Relaxed surfaces of CsOs16Si14Sb2 (P4/mmm)

Miller indices refer to the conventional cell with roughly a = 4.1 Å, c = 29.0 Å. A slab's termination, or an adsorbate's site, needn't be the most stable one. Unless it was free, the lattice is the bulk crystal's, which may come from another functional.

A (001) slab (2 Cs, 32 Os, 4 Sb and 28 Si atoms), relaxed in r2SCAN:
66
Lattice="5.8652 0 0 0 5.8652 0 0 0 45.3733" pbc="T T F"
Cs 2.933 0 8.563
Sb 0 0 10.713
Sb 2.933 2.933 10.713
Os 1.469 1.464 12.493
Os 4.397 1.464 12.493
Os 1.469 4.401 12.493
Os 4.397 4.401 12.493
Si 2.933 0 13.71
Si 0 2.933 13.7
Si 0 0 13.85
Si 2.933 2.933 13.85
Os 1.466 1.467 15.38
Os 4.399 1.467 15.38
Os 1.466 4.399 15.38
Os 4.399 4.399 15.38
Si 0 0 16.788
Si 2.933 0 16.772
Si 0 2.933 16.771
Si 2.933 2.933 16.788
Os 1.466 1.466 18.295
Os 4.399 1.466 18.295
Os 1.466 4.399 18.295
Os 4.399 4.399 18.295
Si 0 0 19.737
Si 2.933 0 19.734
Si 0 2.933 19.734
Si 2.933 2.933 19.737
Os 1.466 1.466 21.221
Os 4.399 1.466 21.221
Os 1.466 4.399 21.221
Os 4.399 4.399 21.221
Si 0 0 22.687
Si 2.933 0 22.686
Si 0 2.933 22.687
Si 2.933 2.933 22.687
Os 1.466 1.466 24.152
Os 4.399 1.466 24.152
Os 1.466 4.399 24.152
Os 4.399 4.399 24.152
Si 0 0 25.636
Si 2.933 0 25.639
Si 0 2.933 25.639
Si 2.933 2.933 25.636
Os 1.466 1.466 27.078
Os 4.399 1.466 27.078
Os 1.466 4.399 27.078
Os 4.399 4.399 27.078
Si 0 0 28.585
Si 2.933 0 28.602
Si 0 2.933 28.601
Si 2.933 2.933 28.585
Os 1.467 1.466 29.994
Os 4.399 1.466 29.994
Os 1.467 4.399 29.994
Os 4.399 4.399 29.994
Si 0 0 31.524
Si 2.933 2.933 31.524
Si 2.933 0 31.674
Si 0 2.933 31.663
Os 1.464 1.469 32.88
Os 4.401 1.469 32.88
Os 1.464 4.397 32.88
Os 4.401 4.397 32.88
Sb 0 0 34.66
Sb 2.933 2.933 34.66
Cs 0 2.933 36.81

A (101) slab (3 Cs, 48 Os, 6 Sb and 42 Si atoms), relaxed in r2SCAN with the first 41 atoms held:
99
Lattice="4.1474 0 0 0 29.2884 0 0 0 29.7829" pbc="T T F"
Os 2.074 18.023 12.548
Os 0 3.466 12.56
Si 0 19.368 12.74
Si 2.074 4.975 12.776
Os 0 6.352 12.973
Os 2.074 20.881 12.956
Si 2.074 8.01 13.21
Si 0 22.276 13.156
Os 0 9.21 13.382
Os 2.074 23.767 13.369
Si 0 25.194 13.573
Os 2.074 26.663 13.784
Cs 2.074 13.47 13.991
Si 0 28.114 13.991
Os 2.074 0.276 14.199
Si 0 1.746 14.409
Os 2.074 3.172 14.613
Os 0 17.729 14.6
Si 0 4.664 14.826
Si 2.074 18.929 14.772
Os 2.074 6.059 15.026
Os 0 20.587 15.009
Si 0 7.571 15.242
Si 2.074 21.965 15.206
Os 2.074 8.916 15.435
Os 0 23.473 15.422
Si 2.074 24.897 15.626
Sb 0 10.678 15.687
Os 0 26.37 15.836
Si 2.074 27.82 16.044
Os 0 29.271 16.251
Sb 0 15.674 16.401
Si 2.074 1.455 16.462
Os 0 2.879 16.666
Os 2.074 17.436 16.653
Si 0 18.781 16.846
Si 2.074 4.387 16.881
Os 0 5.765 17.079
Os 2.074 20.293 17.062
Si 2.074 7.423 17.316
Si 0 21.688 17.262
Sb 0 17.323 7.903
Os 2.074 18.909 8.507
Si 0 20.249 8.505
Os 2.074 21.567 8.956
Si 0 22.971 9.019
Os 2.074 24.403 9.367
Si 0 25.857 9.415
Cs 2.074 14.496 9.511
Os 2.074 27.288 9.774
Si 0 28.746 9.819
Os 2.074 0.877 10.181
Si 0 2.345 10.229
Os 0 18.426 10.449
Os 2.074 3.774 10.589
Si 0 5.237 10.661
Si 2.074 19.645 10.746
Os 2.074 6.634 10.992
Si 0 8.033 10.964
Os 0 21.228 10.973
Si 2.074 22.65 11.11
Os 2.074 9.347 11.306
Sb 0 11.062 11.321
Os 0 24.094 11.363
Si 2.074 25.554 11.503
Os 0 26.973 11.779
Si 2.074 28.44 11.913
Os 0 0.577 12.192
Sb 0 16.308 12.209
Si 2.074 2.045 12.321
Os 2.074 23.163 17.418
Os 0 8.612 17.521
Si 0 24.605 17.701
Os 2.074 26.058 17.837
Si 0 27.492 18.119
Os 2.074 28.955 18.254
Cs 2.074 12.834 18.384
Si 0 1.082 18.531
Os 0 17.285 18.612
Os 2.074 2.552 18.669
Si 0 3.96 18.93
Si 2.074 18.478 18.928
Os 0 20.052 19.044
Os 2.074 5.403 19.088
Si 0 6.842 19.31
Si 2.074 21.445 19.362
Os 0 22.908 19.432
Os 2.074 8.229 19.593
Si 2.074 24.307 19.803
Os 0 25.769 19.847
Sb 0 9.974 19.916
Si 2.074 27.18 20.215
Os 0 28.637 20.26
Si 2.074 0.773 20.632
Os 0 2.205 20.672
Si 2.074 3.642 21.013
Os 0 5.042 21.078
Si 2.074 6.542 21.452
Os 0 7.76 21.468

A (100) slab (3 Cs, 48 Os, 6 Sb and 42 Si atoms), relaxed in r2SCAN with the first 33 atoms held:
99
Lattice="4.1474 0 0 0 28.9933 0 0 0 26.7484" pbc="T T F"
Si 0 0 12.337
Os 2.074 1.465 12.337
Si 0 2.95 12.337
Os 2.074 4.391 12.337
Si 0 5.898 12.337
Os 2.074 7.307 12.337
Si 0 8.834 12.337
Os 2.074 10.194 12.337
Sb 0 11.974 12.337
Sb 0 17.02 12.337
Os 2.074 18.8 12.337
Si 0 20.159 12.337
Os 2.074 21.686 12.337
Si 0 23.096 12.337
Os 2.074 24.602 12.337
Si 0 26.043 12.337
Os 2.074 27.528 12.337
Si 2.074 0 14.411
Os 0 1.465 14.411
Si 2.074 2.953 14.411
Os 0 4.391 14.411
Si 2.074 5.915 14.411
Os 0 7.307 14.411
Si 2.074 8.981 14.411
Os 0 10.194 14.411
Cs 2.074 14.497 14.411
Os 0 18.8 14.411
Si 2.074 20.012 14.411
Os 0 21.686 14.411
Si 2.074 23.078 14.411
Os 0 24.602 14.411
Si 2.074 26.04 14.411
Os 0 27.528 14.411
Sb 0 11.584 7.883
Sb 0 17.409 7.883
Si 0 8.603 8.046
Si 0 20.39 8.046
Si 0 0 8.117
Si 0 2.911 8.125
Si 0 5.822 8.144
Si 0 23.172 8.144
Si 0 26.083 8.125
Os 2.074 9.934 8.238
Os 2.074 19.059 8.238
Os 2.074 1.449 8.278
Os 2.074 4.358 8.285
Os 2.074 7.228 8.287
Os 2.074 21.765 8.287
Os 2.074 24.635 8.285
Os 2.074 27.544 8.278
Cs 2.074 14.497 9.656
Si 2.074 0 10.234
Si 2.074 2.908 10.237
Os 0 10.117 10.233
Os 0 18.877 10.233
Si 2.074 26.085 10.237
Os 0 1.46 10.309
Os 0 4.37 10.307
Si 2.074 5.835 10.259
Os 0 7.263 10.326
Si 2.074 8.855 10.327
Si 2.074 20.138 10.327
Os 0 21.731 10.326
Si 2.074 23.158 10.259
Os 0 24.623 10.307
Os 0 27.533 10.309
Os 2.074 1.463 16.437
Os 2.074 4.382 16.438
Os 2.074 7.275 16.437
Os 2.074 21.719 16.437
Os 2.074 24.611 16.438
Os 2.074 27.531 16.437
Si 0 0 16.513
Si 0 2.906 16.511
Si 0 5.811 16.498
Si 0 8.714 16.459
Os 2.074 10.145 16.529
Os 2.074 18.848 16.529
Si 0 20.28 16.459
Si 0 23.182 16.498
Si 0 26.088 16.511
Sb 0 11.926 16.555
Sb 0 17.067 16.555
Os 0 9.973 18.439
Os 0 19.02 18.439
Os 0 1.448 18.469
Os 0 4.327 18.472
Os 0 7.189 18.468
Os 0 21.805 18.468
Os 0 24.667 18.472
Os 0 27.546 18.469
Si 2.074 0 18.63
Si 2.074 2.905 18.638
Si 2.074 5.796 18.607
Si 2.074 8.749 18.605
Si 2.074 20.245 18.605
Si 2.074 23.198 18.607
Si 2.074 26.089 18.638
Cs 2.074 14.497 18.69

A (201) slab (5 Cs, 80 Os, 10 Sb and 70 Si atoms), relaxed in r2SCAN with the first 60 atoms held:
165
Lattice="4.1474 0 0 0 58.1347 0 0 0 26.542" pbc="T T F"
Os 2.074 4.084 11.426
Os 0 33.152 11.426
Si 0 5.587 11.533
Si 2.074 34.671 11.535
Os 2.074 6.992 11.634
Os 0 36.06 11.634
Si 0 8.516 11.743
Os 2.074 9.872 11.84
Si 2.074 37.73 11.753
Os 0 38.939 11.84
Sb 0 11.647 11.967
Cs 2.074 43.231 12.147
Sb 0 16.68 12.327
Os 2.074 18.456 12.454
Os 0 47.523 12.454
Si 2.074 48.732 12.54
Si 0 19.812 12.551
Os 2.074 21.335 12.66
Os 0 50.403 12.66
Si 0 22.741 12.76
Si 2.074 51.791 12.759
Os 2.074 24.243 12.868
Os 0 53.311 12.868
Si 0 25.681 12.971
Si 2.074 54.745 12.97
Os 2.074 27.162 13.076
Os 0 56.229 13.076
Si 0 28.624 13.181
Si 2.074 57.691 13.181
Os 0 1.018 13.286
Os 2.074 30.085 13.286
Si 2.074 2.502 13.392
Si 0 31.566 13.391
Os 0 3.936 13.494
Os 2.074 33.004 13.494
Si 2.074 5.456 13.603
Si 0 34.506 13.602
Os 0 6.845 13.702
Os 2.074 35.912 13.702
Si 2.074 8.515 13.822
Si 0 37.435 13.811
Os 0 9.724 13.908
Os 2.074 38.791 13.908
Sb 0 40.567 14.035
Cs 2.074 14.016 14.215
Sb 0 45.6 14.395
Os 0 18.308 14.522
Os 2.074 47.375 14.522
Si 2.074 19.517 14.609
Si 0 48.731 14.619
Os 0 21.187 14.728
Os 2.074 50.255 14.728
Si 2.074 22.576 14.827
Si 0 51.66 14.829
Os 0 24.096 14.936
Os 2.074 53.163 14.936
Si 2.074 25.53 15.039
Si 0 54.601 15.039
Os 0 27.014 15.145
Os 2.074 56.081 15.145
Sb 0 17.402 7.911
Si 0 20.367 8.286
Os 2.074 19.039 8.359
Os 0 48.069 8.446
Si 2.074 49.29 8.377
Os 2.074 21.723 8.616
Si 0 23.133 8.584
Os 0 50.823 8.621
Si 2.074 52.23 8.589
Os 2.074 24.581 8.821
Si 0 26.035 8.775
Os 0 53.691 8.815
Si 2.074 55.126 8.761
Os 2.074 27.488 9.021
Si 0 28.948 8.98
Os 0 56.567 9.024
Si 2.074 58.023 8.978
Os 0 1.329 9.226
Si 2.074 2.785 9.169
Os 2.074 30.391 9.223
Si 0 31.86 9.183
Os 0 4.217 9.424
Si 2.074 5.685 9.417
Os 2.074 33.303 9.43
Si 0 34.757 9.402
Si 0 37.556 9.512
Os 0 7.095 9.636
Si 2.074 8.665 9.638
Os 2.074 36.168 9.62
Sb 0 40.569 9.632
Cs 2.074 14.664 9.679
Os 2.074 38.891 9.753
Os 0 9.878 9.871
Sb 0 45.981 10.182
Os 2.074 47.739 10.349
Os 0 18.678 10.359
Si 2.074 19.924 10.536
Si 0 49.156 10.519
Os 2.074 50.598 10.638
Os 0 21.525 10.655
Si 2.074 22.96 10.688
Si 0 52.064 10.678
Os 0 24.42 10.837
Os 2.074 53.481 10.839
Si 2.074 25.889 10.875
Si 0 54.964 10.875
Os 0 27.327 11.045
Si 2.074 28.796 11.079
Os 2.074 56.392 11.05
Si 0 57.867 11.08
Os 2.074 1.173 11.255
Si 0 2.639 11.286
Os 0 30.241 11.25
Si 2.074 31.706 11.286
Os 2.074 0.862 15.316
Si 2.074 28.448 15.288
Os 0 29.925 15.32
Si 0 57.516 15.288
Si 0 2.285 15.485
Os 2.074 3.776 15.523
Si 2.074 31.355 15.485
Os 0 32.83 15.524
Si 0 5.189 15.683
Os 2.074 6.668 15.72
Si 2.074 34.285 15.67
Os 0 35.725 15.708
Si 0 8.092 15.847
Si 2.074 37.321 15.825
Os 2.074 9.525 16.018
Os 0 38.572 16.005
Sb 0 11.289 16.15
Os 0 47.369 16.49
Os 2.074 18.332 16.622
Sb 0 16.593 16.671
Os 2.074 21.047 16.731
Cs 2.074 42.592 16.68
Si 2.074 48.582 16.723
Os 0 50.152 16.726
Si 0 19.655 16.85
Os 2.074 23.929 16.922
Si 2.074 51.561 16.948
Os 0 53.031 16.93
Si 0 22.468 16.953
Os 2.074 26.838 17.142
Os 0 55.908 17.141
Si 0 25.376 17.178
Si 2.074 54.458 17.193
Os 0 0.682 17.343
Os 2.074 29.751 17.345
Si 0 28.292 17.389
Si 2.074 57.358 17.39
Os 0 3.558 17.545
Os 2.074 32.661 17.539
Si 2.074 2.124 17.604
Si 0 31.207 17.586
Os 0 6.423 17.743
Os 2.074 35.52 17.745
Si 2.074 5.023 17.775
Si 0 34.11 17.775
Os 0 9.21 17.906
Si 2.074 7.971 17.987
Os 2.074 38.207 18.001
Si 0 36.876 18.073
Cs 2.074 13.627 18.399
Sb 0 39.845 18.452

A (102) slab (3 Cs, 48 Os, 6 Sb and 42 Si atoms), relaxed in r2SCAN with the first 62 atoms held:
99
Lattice="4.1474 0 0 0 30.1565 0 0 0 32.4457" pbc="T T F"
Os 2.074 1.94 12.691
Os 2.074 16.934 12.667
Si 2.074 24.465 12.665
Si 0 18.241 13.041
Si 0 3.389 13.106
Os 0 25.896 13.074
Os 2.074 4.744 13.493
Cs 2.074 12.226 13.477
Os 2.074 19.709 13.461
Si 2.074 27.305 13.477
Si 0 21.064 13.849
Si 0 6.212 13.913
Os 0 28.713 13.88
Os 2.074 7.519 14.287
Os 2.074 22.512 14.263
Si 2.074 30.144 14.289
Os 0 1.37 14.685
Os 0 16.364 14.661
Si 0 23.898 14.659
Sb 0 9.23 14.777
Si 2.074 17.529 14.994
Si 2.074 2.835 15.104
Os 2.074 25.325 15.068
Os 0 4.173 15.487
Os 0 19.139 15.455
Si 0 26.734 15.471
Si 2.074 20.477 15.838
Si 2.074 5.783 15.947
Os 2.074 28.143 15.874
Sb 0 14.082 16.165
Os 0 6.948 16.281
Os 0 21.942 16.257
Si 0 29.57 16.282
Os 2.074 0.8 16.679
Os 2.074 15.793 16.654
Si 2.074 23.325 16.652
Si 0 17.1 17.028
Si 0 2.248 17.093
Os 0 24.755 17.061
Os 2.074 18.568 17.448
Os 2.074 3.603 17.481
Cs 2.074 11.086 17.465
Si 2.074 26.164 17.465
Si 0 19.923 17.836
Si 0 5.071 17.901
Os 0 27.573 17.868
Os 2.074 6.378 18.275
Os 2.074 21.372 18.25
Si 2.074 29.003 18.277
Os 0 15.223 18.648
Si 0 22.757 18.647
Os 0 0.229 18.672
Sb 0 8.09 18.764
Si 2.074 16.388 18.982
Si 2.074 1.694 19.091
Os 2.074 24.185 19.055
Os 0 17.998 19.442
Os 0 3.032 19.474
Si 0 25.593 19.458
Si 2.074 19.336 19.825
Si 2.074 4.642 19.935
Os 2.074 27.002 19.861
Sb 0 17.028 7.869
Os 2.074 18.445 8.769
Si 0 19.745 8.965
Cs 2.074 14.339 9.126
Os 2.074 20.98 9.582
Si 0 22.342 9.835
Os 2.074 23.693 10.385
Os 0 17.614 10.617
Si 0 25.123 10.624
Si 2.074 18.766 11.101
Os 2.074 26.488 11.177
Si 0 27.937 11.426
Os 0 20.312 11.537
Si 2.074 21.694 11.874
Os 2.074 29.29 11.973
Sb 0 15.278 12.099
Si 0 0.59 12.19
Os 0 23.091 12.317
Os 0 20.814 20.157
Os 0 5.788 20.288
Si 0 28.36 20.291
Os 2.074 29.804 20.618
Si 2.074 22.169 20.715
Os 0 23.61 20.96
Si 0 1 21.067
Os 2.074 2.412 21.414
Si 2.074 24.951 21.528
Si 0 3.803 21.822
Os 0 26.39 21.769
Os 2.074 5.128 22.31
Si 2.074 27.757 22.33
Os 0 29.18 22.559
Sb 0 6.832 22.807
Si 2.074 0.403 23.085
Os 0 1.786 23.341
Si 2.074 3.211 23.925
Os 0 4.428 24.081

A (201) slab (5 Cs, 80 Os, 10 Sb and 70 Si atoms), relaxed in r2SCAN with the first 70 atoms held:
165
Lattice="4.1474 0 0 0 58.1347 0 0 0 28.4834" pbc="T T F"
Os 0 9.724 12.02
Os 2.074 38.791 12.02
Sb 0 40.567 12.147
Cs 2.074 14.016 12.327
Sb 0 45.6 12.507
Os 0 18.308 12.634
Os 2.074 47.375 12.634
Si 2.074 19.517 12.72
Si 0 48.731 12.731
Os 0 21.187 12.84
Os 2.074 50.255 12.84
Si 2.074 22.576 12.939
Si 0 51.66 12.94
Os 0 24.096 13.048
Os 2.074 53.163 13.048
Si 2.074 25.53 13.15
Si 0 54.601 13.151
Os 0 27.014 13.256
Os 2.074 56.081 13.256
Si 2.074 28.476 13.361
Si 0 57.543 13.361
Os 2.074 0.87 13.466
Os 0 29.937 13.466
Si 0 2.351 13.571
Si 2.074 31.421 13.572
Os 2.074 3.788 13.674
Os 0 32.856 13.674
Si 0 5.291 13.782
Si 2.074 34.376 13.783
Os 2.074 6.697 13.882
Os 0 35.764 13.882
Si 0 8.22 13.991
Si 2.074 37.434 14.002
Os 2.074 9.576 14.088
Os 0 38.643 14.088
Sb 0 11.351 14.215
Cs 2.074 42.935 14.395
Sb 0 16.385 14.575
Os 2.074 18.16 14.702
Os 0 47.228 14.702
Si 0 19.516 14.799
Si 2.074 48.437 14.789
Os 2.074 21.039 14.908
Os 0 50.107 14.908
Si 0 22.445 15.009
Si 2.074 51.495 15.007
Os 2.074 23.948 15.116
Os 0 53.015 15.116
Si 0 25.385 15.219
Si 2.074 54.449 15.219
Os 2.074 26.866 15.325
Os 0 55.933 15.325
Si 0 28.328 15.429
Si 2.074 57.395 15.429
Os 0 0.722 15.534
Os 2.074 29.789 15.534
Si 2.074 2.206 15.64
Si 0 31.27 15.64
Os 0 3.64 15.743
Os 2.074 32.708 15.743
Si 2.074 5.16 15.851
Si 0 34.21 15.85
Os 0 6.549 15.951
Os 2.074 35.616 15.951
Si 2.074 8.219 16.07
Si 0 37.14 16.06
Os 0 9.428 16.157
Os 2.074 38.495 16.157
Sb 0 40.271 16.284
Cs 2.074 13.72 16.464
Sb 0 46.32 8.076
Cs 2.074 14.322 8.243
Si 0 49.282 8.463
Os 2.074 47.946 8.553
Os 2.074 50.636 8.805
Si 0 52.046 8.765
Os 2.074 53.499 9.009
Si 0 54.954 8.955
Os 2.074 56.407 9.211
Si 0 57.864 9.154
Os 2.074 1.17 9.418
Si 0 2.641 9.373
Os 2.074 4.083 9.637
Si 0 5.559 9.608
Si 0 8.361 9.714
Os 2.074 6.965 9.854
Sb 0 11.423 9.868
Cs 2.074 43.638 9.926
Os 2.074 9.691 9.973
Sb 0 16.905 10.308
Os 2.074 18.643 10.549
Si 0 19.978 10.533
Os 0 47.604 10.533
Si 2.074 48.853 10.723
Os 2.074 21.342 10.846
Si 0 22.786 10.809
Os 0 50.447 10.838
Si 2.074 51.878 10.873
Si 0 25.712 11.019
Os 0 53.338 11.024
Os 2.074 24.234 11.067
Si 2.074 54.804 11.058
Si 0 28.648 11.22
Os 0 56.245 11.234
Os 2.074 27.175 11.275
Si 2.074 57.71 11.264
Os 0 1.028 11.444
Si 0 31.586 11.438
Si 2.074 2.482 11.474
Os 2.074 30.107 11.487
Os 0 3.94 11.653
Si 2.074 5.409 11.708
Os 2.074 33.056 11.701
Si 0 34.531 11.654
Si 0 37.411 11.812
Os 0 6.84 11.881
Os 2.074 35.993 11.919
Si 2.074 8.438 11.97
Os 0 18.164 16.673
Sb 0 45.38 16.741
Os 2.074 47.151 16.83
Si 0 48.563 16.844
Si 2.074 19.377 16.89
Os 0 20.962 16.903
Os 2.074 50.014 16.937
Si 2.074 22.365 17.14
Os 0 23.842 17.11
Si 0 51.46 17.096
Os 2.074 52.89 17.14
Os 0 26.727 17.313
Si 0 54.353 17.317
Os 2.074 55.795 17.346
Si 2.074 25.269 17.377
Os 0 29.625 17.52
Si 0 57.247 17.526
Os 2.074 0.574 17.554
Si 2.074 28.164 17.576
Si 0 2.006 17.73
Os 0 32.51 17.73
Os 2.074 3.479 17.765
Si 2.074 31.06 17.792
Si 0 4.901 17.924
Os 0 35.397 17.934
Os 2.074 6.356 17.971
Si 2.074 33.971 17.967
Si 0 7.804 18.086
Si 2.074 36.968 18.145
Os 0 38.192 18.105
Os 2.074 9.212 18.269
Sb 0 10.986 18.425
Os 0 47.197 18.75
Si 2.074 48.396 19.002
Os 0 49.94 18.961
Si 2.074 51.326 19.199
Os 0 52.796 19.173
Si 2.074 54.202 19.441
Os 0 55.666 19.376
Os 0 0.414 19.582
Si 2.074 57.096 19.641
Os 0 3.284 19.789
Si 2.074 1.853 19.854
Si 2.074 4.737 20.023
Os 0 6.143 19.985
Si 2.074 7.67 20.242
Os 0 8.897 20.157

A (100) slab (3 Cs, 48 Os, 6 Sb and 42 Si atoms), relaxed in r2SCAN with the first 49 atoms held:
99
Lattice="4.1474 0 0 0 28.9933 0 0 0 28.8221" pbc="T T F"
Si 2.074 0 12.337
Os 0 1.465 12.337
Si 2.074 2.953 12.337
Os 0 4.391 12.337
Si 2.074 5.915 12.337
Os 0 7.307 12.337
Si 2.074 8.981 12.337
Os 0 10.194 12.337
Cs 2.074 14.497 12.337
Os 0 18.8 12.337
Si 2.074 20.012 12.337
Os 0 21.686 12.337
Si 2.074 23.078 12.337
Os 0 24.602 12.337
Si 2.074 26.04 12.337
Os 0 27.528 12.337
Si 0 0 14.411
Os 2.074 1.465 14.411
Si 0 2.95 14.411
Os 2.074 4.391 14.411
Si 0 5.898 14.411
Os 2.074 7.307 14.411
Si 0 8.834 14.411
Os 2.074 10.194 14.411
Sb 0 11.974 14.411
Sb 0 17.02 14.411
Os 2.074 18.8 14.411
Si 0 20.159 14.411
Os 2.074 21.686 14.411
Si 0 23.096 14.411
Os 2.074 24.602 14.411
Si 0 26.043 14.411
Os 2.074 27.528 14.411
Si 2.074 0 16.485
Os 0 1.465 16.485
Si 2.074 2.953 16.485
Os 0 4.391 16.485
Si 2.074 5.915 16.485
Os 0 7.307 16.485
Si 2.074 8.981 16.485
Os 0 10.194 16.485
Cs 2.074 14.497 16.485
Os 0 18.8 16.485
Si 2.074 20.012 16.485
Os 0 21.686 16.485
Si 2.074 23.078 16.485
Os 0 24.602 16.485
Si 2.074 26.04 16.485
Os 0 27.528 16.485
Cs 2.074 14.497 8.236
Si 0 8.667 10.103
Sb 0 11.749 10.082
Sb 0 17.245 10.082
Si 0 20.326 10.103
Si 0 0 10.193
Si 0 2.934 10.191
Si 0 5.861 10.204
Os 2.074 10.015 10.246
Os 2.074 18.978 10.246
Si 0 23.132 10.204
Si 0 26.059 10.191
Os 2.074 7.286 10.331
Os 2.074 21.707 10.331
Os 2.074 1.465 10.351
Os 2.074 4.397 10.351
Os 2.074 24.597 10.351
Os 2.074 27.528 10.351
Os 2.074 1.46 18.511
Os 2.074 4.371 18.513
Os 2.074 7.254 18.516
Si 0 8.71 18.524
Si 0 20.283 18.524
Os 2.074 21.739 18.516
Os 2.074 24.622 18.513
Os 2.074 27.534 18.511
Si 0 0 18.589
Si 0 2.901 18.586
Si 0 5.803 18.571
Os 2.074 10.121 18.613
Sb 0 11.897 18.645
Sb 0 17.097 18.645
Os 2.074 18.872 18.613
Si 0 23.19 18.571
Si 0 26.092 18.586
Os 0 1.446 20.545
Os 0 4.324 20.546
Os 0 7.188 20.538
Os 0 9.94 20.519
Os 0 19.053 20.519
Os 0 21.805 20.538
Os 0 24.67 20.546
Os 0 27.548 20.545
Si 2.074 0 20.709
Si 2.074 2.902 20.714
Si 2.074 5.788 20.678
Si 2.074 8.723 20.692
Si 2.074 20.27 20.692
Si 2.074 23.205 20.678
Si 2.074 26.091 20.714

A (110) slab (4 Cs, 64 Os, 8 Sb and 56 Si atoms), relaxed in r2SCAN with the first 49 atoms held:
132
Lattice="5.8652 0 0 0 28.9933 0 0 0 28.1105" pbc="T T F"
Os 1.466 1.465 12.589
Os 4.399 1.465 12.589
Os 1.466 4.391 12.589
Os 4.399 4.391 12.589
Os 1.466 7.307 12.589
Os 4.399 7.307 12.589
Os 1.466 10.194 12.589
Os 4.399 10.194 12.589
Os 1.466 18.8 12.589
Os 4.399 18.8 12.589
Os 1.466 21.686 12.589
Os 4.399 21.686 12.589
Os 1.466 24.602 12.589
Os 4.399 24.602 12.589
Os 1.466 27.528 12.589
Os 4.399 27.528 12.589
Si 0 0 14.055
Si 2.933 0 14.055
Si 2.933 2.95 14.055
Si 0 2.953 14.055
Si 0 5.915 14.055
Si 2.933 5.898 14.055
Si 2.933 8.834 14.055
Si 0 8.981 14.055
Sb 2.933 11.974 14.055
Cs 0 14.497 14.055
Sb 2.933 17.02 14.055
Si 0 20.012 14.055
Si 2.933 20.159 14.055
Si 0 23.078 14.055
Si 2.933 23.096 14.055
Si 0 26.04 14.055
Si 2.933 26.043 14.055
Os 1.466 1.465 15.522
Os 4.399 1.465 15.522
Os 1.466 4.391 15.522
Os 4.399 4.391 15.522
Os 1.466 7.307 15.522
Os 4.399 7.307 15.522
Os 1.466 10.194 15.522
Os 4.399 10.194 15.522
Os 1.466 18.8 15.522
Os 4.399 18.8 15.522
Os 1.466 21.686 15.522
Os 4.399 21.686 15.522
Os 1.466 24.602 15.522
Os 4.399 24.602 15.522
Os 1.466 27.528 15.522
Os 4.399 27.528 15.522
Cs 0 14.651 7.668
Si 2.933 8.839 8.134
Sb 2.933 17.231 8.178
Si 0 20.055 8.406
Si 2.933 0 8.5
Si 2.933 5.793 8.497
Si 0 8.908 8.496
Si 0 23.139 8.469
Sb 2.933 12.18 8.575
Os 1.498 7.409 9.696
Os 4.367 7.409 9.696
Os 1.475 10.32 9.654
Os 4.391 10.32 9.654
Os 1.487 18.731 9.677
Os 4.379 18.731 9.677
Os 1.469 21.613 9.734
Os 4.397 21.613 9.734
Os 1.448 27.511 9.749
Os 4.417 27.511 9.749
Os 1.46 1.483 9.752
Os 4.406 1.483 9.752
Os 1.438 4.433 9.772
Os 4.428 4.433 9.772
Os 1.489 24.547 9.761
Os 4.376 24.547 9.761
Si 0 0.002 10.996
Si 2.933 2.949 10.982
Si 0 5.914 11.017
Si 2.933 8.979 11.038
Si 2.933 23.095 11.037
Si 0 25.969 11.024
Si 2.933 26.107 11.026
Si 0 2.925 11.097
Si 2.933 5.856 11.124
Si 0 8.846 11.143
Sb 0 12.058 11.105
Sb 0 17.005 11.059
Si 2.933 20.005 11.056
Si 0 20.216 11.124
Si 0 23.093 11.081
Si 2.933 28.99 11.078
Cs 2.933 14.648 11.23
Si 2.933 8.807 16.788
Sb 0 16.848 16.803
Si 0 20.298 16.948
Si 0 0.008 16.954
Si 2.933 2.958 16.967
Si 0 5.928 17.012
Si 0 8.788 17.046
Si 2.933 20.104 16.976
Si 2.933 23.054 16.996
Si 2.933 25.992 17.02
Si 0 26.085 17.029
Si 0 2.949 17.096
Si 2.933 5.878 17.105
Si 0 23.11 17.089
Si 2.933 28.99 17.075
Sb 0 11.913 17.194
Cs 2.933 14.57 18.112
Os 1.701 10.066 18.305
Os 4.164 10.066 18.305
Os 1.234 18.804 18.295
Os 4.632 18.804 18.295
Os 1.466 1.467 18.427
Os 4.399 1.467 18.427
Os 1.452 4.405 18.45
Os 4.413 4.405 18.45
Os 1.505 7.393 18.357
Os 4.36 7.393 18.357
Os 1.491 21.641 18.387
Os 4.375 21.641 18.387
Os 1.483 24.573 18.449
Os 4.383 24.573 18.449
Os 1.453 27.512 18.427
Os 4.412 27.512 18.427
Si 2.933 19.92 19.524
Si 0 6.025 19.615
Si 0 0.013 19.693
Si 2.933 2.94 19.686
Si 2.933 23.061 19.722
Si 0 25.954 19.824
Si 2.933 26.127 19.766
Si 0 2.956 20.011
